Relaxed structures from a DFT study of interstitial H near the interface of Si3N4 on the polar faces of GaN

They can include metastable forms and reference structures, such as a clean host or a free molecule. Learned potentials proposed many of the starting structures, and made any amorphous part.

A periodic cell (Ga150H43N292Si100, charge +1), relaxed in HSE06:
585
Lattice="11.0371 11.4701 0 -11.9201 11.4701 0 -0.2932 -0.2245 23.9293" pbc="T T T"
H 7.236 10.299 0.022
N -1.764 12.719 0.412
N 9.714 12.701 0.443
N 0.036 6.609 0.511
N -0.417 18.099 0.538
N -2.3 4.403 0.682
N -2.741 15.879 0.679
N 0.763 3.561 0.827
N 2.177 8.843 0.8
N -0.964 9.626 0.794
N -7.185 11.087 0.773
N 4.296 11.086 0.775
N 1.244 11.921 0.835
N -4.933 13.436 0.82
N 6.546 13.433 0.817
N -8.084 14.183 0.834
N 3.39 14.183 0.834
N 0.312 15.033 0.828
N 5.675 16.443 0.759
N -5.793 16.452 0.758
N 1.714 20.326 0.835
N -1.389 21.105 0.788
N 3.053 5.774 0.885
N -3.225 7.336 0.882
N -6.235 8.072 0.895
N 5.262 8.077 0.899
N -10.242 11.9 0.857
N 2.603 17.243 0.884
N -3.619 18.829 0.926
N -4.118 10.392 0.962
N 7.411 10.402 1.009
Ga -1.385 7.755 1.211
Ga -2.331 11.015 1.177
Ga -3.194 13.99 1.246
Ga 8.293 13.961 1.249
Ga 0.883 10.19 1.285
Ga 9.225 10.97 1.317
Ga -0.049 13.156 1.349
Ga -1.79 19.31 1.349
Ga 0.397 1.676 1.357
Ga -0.531 4.851 1.41
Ga 4.752 6.26 1.414
Ga 1.777 7.022 1.357
Ga 6.084 11.738 1.449
Ga -8.554 12.372 1.449
Ga 2.938 12.376 1.45
Ga -6.237 14.648 1.406
Ga 5.24 14.638 1.406
Ga -0.973 16.349 1.41
Ga 4.299 17.724 1.415
Ga 1.33 18.499 1.367
Ga 0.39 21.651 1.393
Ga 2.58 4.078 1.463
Ga -3.653 5.539 1.453
Ga -4.504 8.608 1.548
Ga -7.577 9.338 1.492
Ga 3.921 9.336 1.493
Ga -5.418 11.75 1.457
Ga 2.132 15.55 1.464
Ga -4.08 17.036 1.453
Ga 6.998 8.615 1.562
N -1.405 7.79 3.217
N -2.315 10.963 3.206
N 0.348 1.742 3.336
N -0.518 4.83 3.332
N 1.678 7.095 3.345
Ga -1.012 9.62 3.339
N 0.794 10.116 3.322
N 9.212 10.937 3.298
N -0.096 13.203 3.33
N -3.128 13.975 3.267
N 8.349 13.973 3.268
N -0.958 16.299 3.333
N -1.82 19.315 3.312
N 2.563 4.002 3.406
N -3.614 5.542 3.374
N 4.808 6.318 3.385
N -7.575 9.364 3.411
N 3.887 9.363 3.413
N -5.398 11.667 3.406
N 6.08 11.662 3.402
N -8.451 12.419 3.402
N 3.014 12.408 3.404
N -6.273 14.734 3.368
N 5.201 14.725 3.369
N 2.119 15.465 3.407
N -4.051 17.02 3.375
N 4.368 17.784 3.385
N 1.243 18.558 3.353
N 0.366 21.592 3.365
N -4.481 8.611 3.452
N 6.993 8.613 3.465
Ga 0.799 3.505 3.998
Ga -2.274 4.261 3.98
Ga 3.02 5.804 3.977
Ga -0.055 6.592 4.002
Ga -3.153 7.322 4.008
Ga 2.107 8.855 4.028
Ga -4.049 10.423 4.003
Ga 7.45 10.427 4.009
Ga -10.245 11.92 3.984
Ga 1.225 11.921 3.989
Ga -1.837 12.712 3.979
Ga 9.644 12.704 3.992
Ga -4.916 13.471 3.956
Ga 6.564 13.463 3.956
Ga -8.025 14.204 4.028
Ga 3.45 14.2 4.028
Ga 0.353 14.979 3.998
Ga -2.714 15.742 3.98
Ga -5.823 16.502 4.02
Ga 5.648 16.492 4.021
Ga 2.574 17.273 3.979
Ga -0.5 18.07 4.017
Ga -3.575 18.805 4.017
Ga 1.672 20.33 4.023
Ga -1.396 21.115 3.978
Ga -6.263 8.08 4.056
Ga 5.222 8.083 4.058
Ga -7.149 11.157 4.059
Ga 4.336 11.156 4.06
H -0.671 9.812 5.226
N -2.265 4.277 5.93
N 3.016 5.809 5.944
N -0.07 6.588 5.948
N -3.126 7.35 5.947
N -1.83 12.687 5.945
N -4.914 13.456 5.928
N 6.563 13.457 5.928
N -2.707 15.745 5.931
N 2.578 17.273 5.945
N -1.395 21.115 5.936
N -1.389 1.223 5.955
N 0.807 3.511 5.951
N -5.364 5.034 5.96
N -6.248 8.096 5.989
N 5.225 8.094 5.991
N -9.35 8.873 5.97
N 2.125 8.883 5.978
N -4.015 10.414 5.953
N 7.451 10.413 5.96
N -7.138 11.157 5.999
N 4.34 11.159 6.002
N -10.235 11.927 5.958
N 1.245 11.917 5.967
N -8.021 14.213 5.977
N 3.458 14.214 5.977
N 0.363 14.973 5.953
N -5.808 16.502 5.961
N -0.51 18.049 5.962
N -3.579 18.812 5.957
N -0.913 9.67 6.195
Ga 0.377 1.729 6.622
Ga -2.718 2.491 6.585
Ga 2.575 4.024 6.599
Ga -0.5 4.783 6.59
Ga -3.597 5.55 6.564
Ga 4.782 6.298 6.601
Ga 1.712 7.085 6.601
Ga -1.38 7.831 6.64
Ga -4.476 8.625 6.582
Ga 7.005 8.624 6.579
Ga -7.587 9.369 6.614
Ga 3.906 9.368 6.619
Ga -10.673 10.15 6.62
Ga 9.214 10.91 6.612
Ga -5.368 11.681 6.6
Ga 6.119 11.679 6.602
Ga -8.479 12.435 6.622
Ga 3.012 12.443 6.628
Ga -0.063 13.2 6.632
Ga -3.162 13.969 6.584
Ga -6.25 14.714 6.592
Ga 5.232 14.714 6.593
Ga 2.132 15.494 6.601
Ga -0.943 16.258 6.593
Ga -4.039 17.023 6.566
Ga 4.339 17.769 6.6
Ga 1.268 18.554 6.594
Ga -1.819 19.346 6.603
Ga 0.904 10.178 6.749
Ga -2.302 10.956 6.669
N -2.721 2.499 8.536
N -0.486 4.795 8.54
N -3.598 5.569 8.499
N -6.69 6.289 8.545
N 4.787 6.288 8.547
N 1.716 7.091 8.54
N -4.479 8.629 8.522
N 6.997 8.626 8.521
N -3.159 13.965 8.536
N -6.253 14.706 8.542
N 5.226 14.709 8.542
N -0.929 16.259 8.543
N -4.041 17.034 8.501
N 1.274 18.557 8.535
N 0.387 1.729 8.593
N 2.577 4.019 8.555
N -1.37 7.902 8.572
N -7.586 9.355 8.551
N 3.894 9.355 8.556
N -10.664 10.147 8.589
N -2.271 10.915 8.606
N 9.213 10.909 8.571
N -5.372 11.662 8.559
N 6.106 11.665 8.562
N -8.475 12.435 8.575
N 3.005 12.438 8.583
N -0.052 13.194 8.603
N 2.135 15.488 8.558
N -1.812 19.373 8.551
N 0.841 10.154 8.671
Ga -2.273 4.301 9.13
Ga -3.149 7.353 9.137
Ga -6.246 8.081 9.144
Ga 5.238 8.079 9.147
Ga -2.716 15.771 9.131
Ga -0.496 18.071 9.141
Ga -3.586 18.823 9.124
Ga -1.393 1.227 9.194
Ga 0.834 3.513 9.24
Ga -5.351 5.018 9.159
Ga 3.015 5.797 9.203
Ga -0.05 6.596 9.156
Ga -9.347 8.858 9.222
Ga -4.045 10.396 9.21
Ga 7.443 10.396 9.191
Ga -7.162 11.14 9.179
Ga 4.321 11.141 9.185
Ga -1.833 12.707 9.217
Ga -4.928 13.449 9.19
Ga 6.552 13.45 9.19
Ga -8.023 14.219 9.216
Ga 3.459 14.225 9.221
Ga 0.392 14.987 9.245
Ga -5.792 16.485 9.16
Ga 2.571 17.271 9.201
Ga 2.153 8.846 9.261
Ga -0.932 9.681 9.314
Ga -10.215 11.91 9.28
Ga 1.276 11.931 9.325
Ga -1.375 21.148 9.285
N -3.134 7.376 11.046
N -3.575 18.844 11.037
N -1.415 1.242 11.133
N -2.278 4.339 11.053
N -5.334 4.983 11.108
N 3.007 5.8 11.147
N -0.056 6.632 11.07
N -6.231 8.044 11.079
N 5.248 8.043 11.082
N -7.198 11.088 11.113
N 4.28 11.09 11.12
N -1.855 12.715 11.15
N -2.721 15.808 11.054
N -5.777 16.45 11.109
N 2.565 17.272 11.146
N -0.501 18.102 11.059
N 0.83 3.527 11.234
N -9.333 8.83 11.178
N 2.154 8.825 11.204
N -4.051 10.392 11.172
N 7.43 10.392 11.16
N -4.927 13.43 11.155
N 6.553 13.431 11.156
N -8.023 14.224 11.169
N 3.458 14.227 11.174
N 0.389 14.999 11.24
N -0.925 9.742 11.334
N -10.204 11.894 11.257
N 1.28 11.904 11.293
N -1.367 21.21 11.317
Ga -2.703 2.562 11.699
Ga -0.517 4.862 11.659
Ga -3.606 5.619 11.722
Ga -6.68 6.248 11.709
Ga 4.8 6.246 11.711
Ga -1.387 7.893 11.744
Ga -4.482 8.583 11.715
Ga 7.001 8.583 11.709
Ga -5.447 11.628 11.723
Ga 6.039 11.626 11.72
Ga -3.149 14.035 11.705
Ga -0.96 16.337 11.657
Ga -4.048 17.09 11.719
Ga -1.829 19.364 11.735
Ga 0.354 1.71 11.844
Ga 1.679 7.043 11.833
Ga -7.548 9.277 11.75
Ga 3.94 9.279 11.767
Ga -6.254 14.684 11.776
Ga 5.229 14.687 11.779
Ga 1.233 18.521 11.818
Ga 2.607 4.048 11.924
Ga -2.353 11.002 11.882
Ga 9.129 11 11.866
Ga -8.432 12.429 11.86
Ga 3.058 12.436 11.876
Ga -0.09 13.189 11.866
Ga 2.166 15.524 11.926
Ga -10.55 10.102 12.007
Ga 0.934 10.102 12.024
H 0.215 1.519 13.387
H -8.186 12.577 13.442
H -0.242 12.997 13.407
N -2.53 2.947 13.55
H 3.325 12.592 13.458
N -0.68 5.191 13.591
N -3.393 5.766 13.635
N -6.461 6.088 13.604
N 5.018 6.088 13.605
N -1.485 7.807 13.637
N -4.497 8.268 13.601
N 6.983 8.269 13.597
N -5.811 11.482 13.556
N 5.669 11.475 13.552
N -2.977 14.419 13.554
N -1.122 16.664 13.589
N -3.834 17.239 13.633
N -1.926 19.28 13.63
N 1.398 7.124 13.75
N -7.421 8.669 13.742
N 0.956 18.597 13.74
N 2.951 4.271 13.8
N 4.061 8.669 13.751
N 2.51 15.743 13.802
N -2.892 11.466 13.943
N 8.587 11.466 13.938
N -6.342 14.593 13.873
N 5.139 14.596 13.873
H -0.015 4.528 14.014
N -9.913 9.809 13.959
N 1.571 9.808 13.965
H -0.456 16.001 14.012
Si -2.322 4.566 14.082
H -7.214 9.602 14.128
H 4.269 9.599 14.141
H -5.373 14.848 14.09
H 6.107 14.849 14.094
Si -2.764 16.039 14.083
Si -3.08 7.406 14.156
Si -5.985 7.597 14.197
Si 5.497 7.595 14.198
Si -3.519 18.879 14.152
Si -0.221 6.827 14.27
Si -0.662 18.301 14.266
Si -7.367 16.107 14.361
Si 4.113 16.108 14.362
H 0.457 2.651 14.466
Si 2.384 8.33 14.488
H -2.154 10.973 14.494
H 9.325 10.972 14.487
H 0.016 14.126 14.467
Si 1.94 19.803 14.482
Si -4.517 11.179 14.627
Si 6.963 11.177 14.624
Si -6.308 12.805 14.591
Si 5.166 12.802 14.583
Si -3.077 13.186 14.719
Si 8.401 13.183 14.714
N 0.559 3.394 15.16
N 0.118 14.868 15.161
Si 2.18 3.905 15.273
Si -10.579 10.592 15.254
Si 0.904 10.594 15.257
N -4.655 12.842 15.293
N 6.822 12.841 15.286
Si 1.739 15.379 15.275
N -10.393 12.269 15.509
N 1.089 12.271 15.508
N -2.269 4.317 15.747
N -0.799 10.645 15.675
N -2.71 15.791 15.748
N -1.243 22.114 15.677
N -8.548 14.206 15.847
N 2.931 14.21 15.849
N -1.372 1.832 15.908
N -5.786 7.642 15.907
N 5.695 7.64 15.908
N -3.012 7.848 15.861
N -4.888 10.17 15.928
N 6.591 10.169 15.927
N -7.257 11.933 15.905
N 4.221 11.932 15.905
N -1.811 13.305 15.909
N -3.451 19.321 15.858
N -0.392 6.777 16.017
N -0.831 18.251 16.015
N -7.216 16.295 16.091
N 4.263 16.298 16.092
Si -0.86 3.454 16.174
N -8.672 8.038 16.171
N 2.807 8.036 16.175
Si -1.3 14.929 16.174
Si -0.093 0.8 16.28
Si -0.532 12.273 16.279
Si -8.893 12.644 16.278
Si 2.587 12.647 16.28
H -2.431 5.103 16.36
N 1.951 5.248 16.404
Si -4.442 8.582 16.438
Si 7.038 8.583 16.438
H -2.871 16.577 16.362
N 1.51 16.722 16.407
Si -1.673 7.576 16.899
Si -7.101 7.926 16.901
Si 4.38 7.924 16.903
N -10.189 10.022 16.894
N 1.291 10.024 16.896
Si -6.204 10.862 16.919
Si 5.275 10.862 16.918
Si -2.114 19.048 16.898
Si -7.384 14.804 16.984
Si 4.095 14.807 16.985
H -5.504 13.515 17.068
H 5.972 13.513 17.065
Si 3.446 5.388 17.205
Si 0.494 5.743 17.153
Si 3.005 16.861 17.206
Si 0.052 17.218 17.155
Si -0.361 10.194 17.295
Si -0.803 21.664 17.297
N -7.232 9.574 17.523
N 4.248 9.573 17.523
N -0.408 4.209 17.615
Si -8.966 9.161 17.596
Si 2.515 9.161 17.597
N -0.849 15.682 17.615
N -6.231 13.818 17.72
N 5.247 13.818 17.72
H -5.109 17.518 17.845
H -4.669 6.05 17.852
N -1.173 8.909 17.934
N -9.325 12.818 17.924
N 2.151 12.824 17.925
N -1.616 20.38 17.936
N -0.14 0.31 18.002
N -0.581 11.78 17.999
N -2.077 6.427 18.092
N 4.065 6.693 18.102
N -2.518 17.898 18.091
N 3.623 18.166 18.103
N 3.502 3.997 18.204
N -4.394 8.764 18.152
N 7.085 8.765 18.152
N -5.074 11.585 18.175
N 6.404 11.586 18.174
N 3.063 15.471 18.206
H -9.877 12.08 18.331
H 1.605 12.084 18.336
N 0.607 6.742 18.584
N 0.163 18.215 18.588
H -3.175 13.614 18.664
H 8.301 13.61 18.675
Si -3.546 5.99 18.802
Si -3.988 17.46 18.798
Si -4.108 10.357 18.875
Si 7.369 10.357 18.877
Si -9.239 14.189 18.936
Si 2.237 14.197 18.937
N -1.826 2.205 19.12
Si -1.414 3.886 19.051
N -2.268 13.677 19.116
Si -1.856 15.36 19.05
Si -6.016 12.743 19.152
Si 5.462 12.742 19.151
N -3.119 4.426 19.346
N -9.364 8.843 19.332
N 2.113 8.843 19.331
N -3.561 15.896 19.341
Si -1.111 0.681 19.416
Si -0.905 6.508 19.371
Si -1.553 12.153 19.408
Si -1.351 17.982 19.375
N -2.497 10.67 19.494
N 8.979 10.67 19.496
Si -1.365 9.295 19.633
Si -1.81 20.765 19.634
Si -4.974 8.121 19.714
Si 6.503 8.121 19.715
Si 4.281 6.272 19.82
Si 3.836 17.745 19.822
Si 1.61 7.26 19.927
Si 1.163 18.734 19.934
N 1.31 3.021 19.963
N -6.934 11.394 19.956
N 4.539 11.397 19.954
N 0.865 14.501 19.965
N -0.541 4.974 20.076
N -8.094 13.752 20.115
N 3.377 13.757 20.119
N -0.987 16.447 20.077
N -6.49 16.368 20.178
N 4.988 16.372 20.182
N -4.421 18.327 20.249
N 2.568 5.854 20.264
N -3.976 6.861 20.253
N -1.573 7.77 20.314
N -6.579 7.922 20.269
N 4.897 7.921 20.268
N -4.831 9.748 20.317
N 6.641 9.75 20.315
N 2.125 17.33 20.27
N -2.023 19.243 20.317
Si -4.368 4.041 20.437
N -5.517 13.945 20.365
N 5.957 13.946 20.364
Si -4.809 15.514 20.435
N -9.775 11.783 20.502
N 1.7 11.786 20.502
Si 1.137 4.649 20.6
N -0.023 9.886 20.588
Si -9.756 10.058 20.571
Si 1.722 10.06 20.57
Si 0.688 16.129 20.609
N -0.464 21.357 20.583
Si -6.691 9.734 20.797
Si 4.785 9.735 20.798
Si -8.141 12.193 20.797
Si 3.334 12.197 20.797
Si -7.02 14.827 20.755
Si 4.455 14.83 20.754
Si 1.136 1.593 21.048
Si 0.694 13.072 21.044
N -0.485 0.932 21.136
H -0.38 10.703 21.098
N -0.927 12.409 21.126
H -0.822 22.167 21.101
Si -2.778 7.374 21.462
N 0.703 7.355 21.541
H 0.155 8.213 21.492
Si -3.229 18.843 21.466
N 0.255 18.832 21.548
H -0.29 19.691 21.495
N -8.332 9.882 21.667
N 3.141 9.882 21.667
Si -4.205 10.091 21.91
Si 7.264 10.088 21.912
N 7.93 11.745 22.148
N -3.546 11.75 22.144
N -4.116 4.298 22.176
N -4.559 15.771 22.173
N 0.784 4.816 22.31
N -3.254 8.748 22.324
N 8.199 8.739 22.323
N 0.335 16.301 22.32
N -1.931 6.023 22.358
N -5.94 10.143 22.4
N 5.532 10.143 22.4
N -7.403 15.097 22.412
N 4.072 15.097 22.412
N -2.376 17.497 22.36
Si -1.671 1.252 22.499
N 1.678 2.292 22.535
N -1.357 3.028 22.524
H -4.354 12.296 22.459
H 7.125 12.291 22.472
N -7.842 12.403 22.473
N 3.629 12.403 22.475
Si -2.113 12.744 22.471
N 1.231 13.77 22.533
N -1.8 14.511 22.511
H -5.99 6.114 22.567
H 5.483 6.116 22.562
Si -0.16 6.216 22.612
Si -0.61 17.704 22.638
Si -2.51 4.389 22.833
Si -2.953 15.871 22.83
Si -6.137 16.189 22.934
Si 5.339 16.184 22.935
Si 0.382 3.343 23.033
Si -7.426 10.823 22.95
Si 4.054 10.824 22.95
Si -8.493 13.869 23.04
Si 2.981 13.871 23.039
Si -0.063 14.824 23.033
H 1.97 8.594 23.711
H -1.344 9.381 23.7
H 1.476 20.102 23.745
H -1.753 20.864 23.699
H -3.616 7.256 23.805
H -6.494 7.898 23.806
H 5.011 7.909 23.811
H -3.962 18.767 23.846
H -4.704 10.066 23.927
